Relaxed structures: P-3m1 MgCl2(0001) on R-3 SbI3(0001)

13 cells of MgCl2(0001) on 3 of SbI3(0001), with [2-750] along [10-10]; the film is strained by −1.2% and −1.2% in the plane and +1.9% along its normal. The learned potential PET-MAD placed the film on the substrate, for up to three pairs of terminations. DFT then relaxed up to 6 Å on each side of the interface, with the rest of the substrate held and the rest of the film rigid, and the same atoms of each slab alone.

The interface (104 Cl, 54 I, 52 Mg and 18 Sb atoms), relaxed in r2SCAN+rVV10:
228
Lattice="0 12.8717 0 -11.1472 -6.4359 0 0 0 56" pbc="T T F"
I -9.929 -4.277 7.368
I -6.166 -2.128 7.367
I -9.903 -0.027 7.368
I -2.471 -0.027 7.368
I -6.214 2.159 7.368
I -9.882 4.308 7.367
I -2.451 4.308 7.367
I -6.187 6.409 7.368
I -2.498 8.595 7.368
Sb -11.143 -2.141 9.11
Sb -3.711 -2.141 9.11
Sb -7.426 0.001 9.149
Sb -7.427 4.295 9.11
Sb -11.142 6.437 9.149
Sb -3.71 6.437 9.149
I -8.668 -2.115 10.892
I -4.978 -0.016 10.898
I -8.637 2.13 10.894
I -1.205 2.13 10.894
I -4.952 4.321 10.892
I -8.693 6.42 10.898
I -1.262 6.42 10.898
I -4.921 8.566 10.894
I -1.236 10.757 10.892
I -9.871 -4.271 14.233
I -6.195 -2.187 14.233
I -9.944 0.023 14.233
I -2.512 0.023 14.233
I -6.156 2.164 14.233
I -9.911 4.249 14.233
I -2.479 4.249 14.233
I -6.228 6.458 14.233
I -2.44 8.6 14.233
Sb -7.431 -4.291 15.976
Sb -3.716 -2.145 16.036
Sb -3.716 2.145 15.976
Sb -7.431 4.291 16.036
Sb 0 4.291 16.036
Sb 0 8.581 15.976
I -8.707 -2.164 17.779
I -4.919 -0.023 17.779
I -8.668 2.187 17.779
I -1.237 2.187 17.779
I -4.992 4.271 17.779
I -8.635 6.413 17.779
I -1.203 6.413 17.779
I -4.952 8.623 17.779
I -1.276 10.707 17.779
I -9.889 -4.333 21.112
I -6.232 -2.149 21.111
I -9.902 0.005 21.123
I -2.435 0.017 21.094
I -6.21 2.088 21.09
I -9.928 4.296 21.134
I -2.514 4.311 21.084
I -6.166 6.454 21.106
I -2.478 8.558 21.125
Sb -7.433 -0.019 22.855
Sb -3.718 2.152 22.855
Sb -11.145 6.433 22.864
Sb -3.725 6.435 22.857
Sb -7.434 8.568 22.911
Sb -0.002 8.568 22.915
I -4.939 0.006 24.585
I -1.264 2.173 24.592
I -4.968 4.27 24.595
I -8.612 -2.178 24.67
I -8.714 2.078 24.673
I -8.692 6.481 24.675
I -1.263 6.481 24.673
I -4.981 8.52 24.671
I -1.175 10.719 24.67
Cl -11.033 1.816 28.148
Cl -6.732 6.257 28.15
Cl -9.323 -4.128 28.151
Cl -5.888 -3.117 28.176
Cl -8.447 -0.642 28.177
Cl -1.617 1.3 28.221
Cl -7.578 2.804 28.19
Cl -4.156 3.765 28.218
Cl -0.74 4.766 28.16
Cl -10.186 5.272 28.159
Cl -3.313 7.249 28.156
Cl -2.482 10.73 28.194
Cl -5.024 0.335 28.25
Mg -7.893 -2.641 29.548
Mg -10.46 -0.166 29.538
Mg -9.602 3.297 29.544
Mg -8.743 6.76 29.528
Mg -5.315 7.753 29.536
Mg -1.887 8.738 29.543
Mg -4.465 -1.655 29.609
Mg -7.031 0.827 29.603
Mg -3.595 1.808 29.637
Mg -0.167 2.794 29.564
Mg -6.164 4.29 29.577
Mg -2.737 5.274 29.561
Mg -1.028 12.2 29.582
Cl -10.728 -5.62 30.947
Cl -9.888 -2.145 30.936
Cl -9.047 1.323 30.949
Cl -8.178 4.789 30.936
Cl -4.74 5.784 30.947
Cl -1.308 6.763 30.933
Cl -7.318 8.242 30.924
Cl -3.886 9.218 30.95
Cl -0.453 10.214 30.943
Cl -6.476 -1.17 30.976
Cl -3.019 -0.185 31
Cl -5.61 2.318 30.996
Cl -2.151 3.309 30.977
Cl -9.315 -4.131 34.061
Cl -5.885 -3.141 34.061
Cl -8.457 -0.666 34.061
Cl -5.027 0.324 34.061
Cl -1.597 1.314 34.061
Cl -11.03 1.81 34.061
Cl -7.6 2.8 34.061
Cl -4.17 3.79 34.061
Cl -0.74 4.78 34.061
Cl -10.172 5.275 34.061
Cl -6.742 6.265 34.061
Cl -3.312 7.255 34.061
Cl -2.455 10.721 34.061
Mg -7.886 -2.647 35.45
Mg -4.456 -1.657 35.45
Mg -10.458 -0.171 35.45
Mg -7.028 0.819 35.45
Mg -3.598 1.809 35.45
Mg -0.168 2.799 35.45
Mg -9.601 3.294 35.45
Mg -6.171 4.284 35.45
Mg -2.741 5.274 35.45
Mg -8.743 6.76 35.45
Mg -5.313 7.75 35.45
Mg -1.883 8.74 35.45
Mg -1.026 12.205 35.45
Cl -10.744 -5.617 36.837
Cl -9.886 -2.152 36.837
Cl -6.456 -1.162 36.837
Cl -3.026 -0.172 36.837
Cl -9.029 1.313 36.837
Cl -5.599 2.303 36.837
Cl -2.169 3.294 36.837
Cl -8.171 4.779 36.837
Cl -4.741 5.769 36.837
Cl -1.311 6.759 36.837
Cl -7.314 8.244 36.837
Cl -3.884 9.234 36.837
Cl -0.454 10.225 36.837
Cl -9.315 -4.131 40.02
Cl -5.885 -3.141 40.02
Cl -8.457 -0.666 40.02
Cl -5.027 0.324 40.02
Cl -1.597 1.314 40.02
Cl -11.03 1.81 40.02
Cl -7.6 2.8 40.02
Cl -4.17 3.79 40.02
Cl -0.74 4.78 40.02
Cl -10.172 5.275 40.02
Cl -6.742 6.265 40.02
Cl -3.312 7.255 40.02
Cl -2.455 10.721 40.02
Mg -7.886 -2.647 41.409
Mg -4.456 -1.657 41.409
Mg -10.458 -0.171 41.409
Mg -7.028 0.819 41.409
Mg -3.598 1.809 41.409
Mg -0.168 2.799 41.409
Mg -9.601 3.294 41.409
Mg -6.171 4.284 41.409
Mg -2.741 5.274 41.409
Mg -8.743 6.76 41.409
Mg -5.313 7.75 41.409
Mg -1.883 8.74 41.409
Mg -1.026 12.205 41.409
Cl -10.744 -5.617 42.796
Cl -9.886 -2.152 42.796
Cl -6.456 -1.162 42.796
Cl -3.026 -0.172 42.796
Cl -9.029 1.313 42.796
Cl -5.599 2.303 42.796
Cl -2.169 3.294 42.796
Cl -8.171 4.779 42.796
Cl -4.741 5.769 42.796
Cl -1.311 6.759 42.796
Cl -7.314 8.244 42.796
Cl -3.884 9.234 42.796
Cl -0.454 10.225 42.796
Cl -9.311 -4.131 45.887
Cl -5.881 -3.141 45.887
Cl -8.454 -0.665 45.887
Cl -5.024 0.325 45.887
Cl -1.594 1.315 45.887
Cl -11.026 1.81 45.887
Cl -7.596 2.8 45.887
Cl -4.166 3.79 45.887
Cl -0.736 4.78 45.887
Cl -10.168 5.275 45.887
Cl -6.739 6.265 45.887
Cl -3.309 7.255 45.887
Cl -2.451 10.721 45.887
Mg -7.88 -2.646 47.271
Mg -4.45 -1.656 47.271
Mg -10.453 -0.171 47.271
Mg -7.023 0.82 47.271
Mg -3.593 1.81 47.271
Mg -0.163 2.8 47.271
Mg -9.595 3.295 47.271
Mg -6.165 4.285 47.271
Mg -2.736 5.275 47.271
Mg -8.738 6.76 47.271
Mg -5.308 7.75 47.271
Mg -1.878 8.741 47.271
Mg -1.02 12.206 47.271
Cl -10.74 -5.618 48.664
Cl -9.883 -2.152 48.664
Cl -6.453 -1.162 48.664
Cl -3.023 -0.172 48.664
Cl -9.025 1.313 48.664
Cl -5.596 2.303 48.664
Cl -2.166 3.293 48.664
Cl -8.168 4.779 48.664
Cl -4.738 5.769 48.664
Cl -1.308 6.759 48.664
Cl -7.311 8.244 48.664
Cl -3.881 9.234 48.664
Cl -0.451 10.224 48.664

The strained slab of P-3m1 MgCl2(0001) alone (104 Cl and 52 Mg atoms), relaxed in r2SCAN+rVV10:
156
Lattice="0 12.8717 0 -11.1472 -6.4359 0 0 0 33.6" pbc="T T F"
Cl -9.313 -4.137 6.565
Cl -5.884 -3.147 6.565
Cl -8.456 -0.672 6.565
Cl -5.026 0.318 6.565
Cl -1.596 1.308 6.565
Cl -11.029 1.804 6.565
Cl -7.599 2.794 6.565
Cl -4.169 3.784 6.565
Cl -0.739 4.774 6.565
Cl -10.171 5.269 6.565
Cl -6.741 6.259 6.565
Cl -3.311 7.249 6.565
Cl -2.454 10.715 6.565
Mg -7.885 -2.65 7.956
Mg -4.455 -1.66 7.956
Mg -10.457 -0.175 7.956
Mg -7.027 0.816 7.956
Mg -3.598 1.806 7.956
Mg -0.168 2.796 7.956
Mg -9.6 3.291 7.956
Mg -6.17 4.281 7.956
Mg -2.74 5.271 7.956
Mg -8.742 6.756 7.956
Mg -5.312 7.747 7.956
Mg -1.883 8.737 7.956
Mg -1.025 12.202 7.956
Cl -10.742 -5.622 9.338
Cl -9.884 -2.156 9.338
Cl -6.455 -1.166 9.338
Cl -3.025 -0.176 9.338
Cl -9.027 1.309 9.338
Cl -5.597 2.3 9.338
Cl -2.167 3.29 9.338
Cl -8.169 4.775 9.338
Cl -4.74 5.765 9.338
Cl -1.31 6.755 9.338
Cl -7.312 8.24 9.338
Cl -3.882 9.23 9.338
Cl -0.452 10.221 9.338
Cl -9.309 -4.138 12.433
Cl -5.879 -3.148 12.433
Cl -8.452 -0.672 12.433
Cl -5.022 0.318 12.433
Cl -1.592 1.308 12.433
Cl -11.024 1.803 12.433
Cl -7.594 2.793 12.433
Cl -4.164 3.783 12.433
Cl -0.735 4.773 12.433
Cl -10.167 5.268 12.433
Cl -6.737 6.259 12.433
Cl -3.307 7.249 12.433
Cl -2.449 10.714 12.433
Mg -7.88 -2.653 13.822
Mg -4.45 -1.663 13.822
Mg -10.453 -0.178 13.822
Mg -7.023 0.812 13.822
Mg -3.593 1.802 13.822
Mg -0.163 2.792 13.822
Mg -9.595 3.288 13.822
Mg -6.165 4.278 13.822
Mg -2.735 5.268 13.822
Mg -8.738 6.753 13.822
Mg -5.308 7.743 13.822
Mg -1.878 8.733 13.822
Mg -1.02 12.199 13.822
Cl -10.738 -5.624 15.209
Cl -9.881 -2.159 15.209
Cl -6.451 -1.168 15.209
Cl -3.021 -0.178 15.209
Cl -9.023 1.307 15.209
Cl -5.593 2.297 15.209
Cl -2.163 3.287 15.209
Cl -8.166 4.772 15.209
Cl -4.736 5.763 15.209
Cl -1.306 6.753 15.209
Cl -7.308 8.238 15.209
Cl -3.879 9.228 15.209
Cl -0.449 10.218 15.209
Cl -9.309 -4.138 18.392
Cl -5.879 -3.148 18.392
Cl -8.452 -0.672 18.392
Cl -5.022 0.318 18.392
Cl -1.592 1.308 18.392
Cl -11.024 1.803 18.392
Cl -7.594 2.793 18.392
Cl -4.164 3.783 18.392
Cl -0.735 4.773 18.392
Cl -10.167 5.268 18.392
Cl -6.737 6.259 18.392
Cl -3.307 7.249 18.392
Cl -2.449 10.714 18.392
Mg -7.88 -2.653 19.78
Mg -4.45 -1.663 19.78
Mg -10.453 -0.178 19.78
Mg -7.023 0.812 19.78
Mg -3.593 1.802 19.78
Mg -0.163 2.792 19.78
Mg -9.595 3.288 19.78
Mg -6.165 4.278 19.78
Mg -2.735 5.268 19.78
Mg -8.738 6.753 19.78
Mg -5.308 7.743 19.78
Mg -1.878 8.733 19.78
Mg -1.02 12.199 19.78
Cl -10.738 -5.624 21.168
Cl -9.881 -2.159 21.168
Cl -6.451 -1.168 21.168
Cl -3.021 -0.178 21.168
Cl -9.023 1.307 21.168
Cl -5.593 2.297 21.168
Cl -2.163 3.287 21.168
Cl -8.166 4.772 21.168
Cl -4.736 5.763 21.168
Cl -1.306 6.753 21.168
Cl -7.308 8.238 21.168
Cl -3.879 9.228 21.168
Cl -0.449 10.218 21.168
Cl -9.306 -4.138 24.259
Cl -5.876 -3.147 24.259
Cl -8.448 -0.672 24.259
Cl -5.018 0.318 24.259
Cl -1.588 1.308 24.259
Cl -11.021 1.803 24.259
Cl -7.591 2.793 24.259
Cl -4.161 3.783 24.259
Cl -0.731 4.774 24.259
Cl -10.163 5.269 24.259
Cl -6.733 6.259 24.259
Cl -3.303 7.249 24.259
Cl -2.446 10.714 24.259
Mg -7.875 -2.652 25.643
Mg -4.445 -1.662 25.643
Mg -10.447 -0.177 25.643
Mg -7.018 0.813 25.643
Mg -3.587 1.803 25.643
Mg -0.158 2.793 25.643
Mg -9.59 3.288 25.643
Mg -6.16 4.279 25.643
Mg -2.73 5.269 25.643
Mg -8.732 6.754 25.643
Mg -5.303 7.744 25.643
Mg -1.873 8.734 25.643
Mg -1.015 12.2 25.643
Cl -10.735 -5.624 27.035
Cl -9.878 -2.159 27.035
Cl -6.448 -1.169 27.035
Cl -3.018 -0.178 27.035
Cl -9.02 1.307 27.035
Cl -5.59 2.297 27.035
Cl -2.16 3.287 27.035
Cl -8.163 4.772 27.035
Cl -4.733 5.762 27.035
Cl -1.303 6.752 27.035
Cl -7.305 8.238 27.035
Cl -3.875 9.228 27.035
Cl -0.445 10.218 27.035
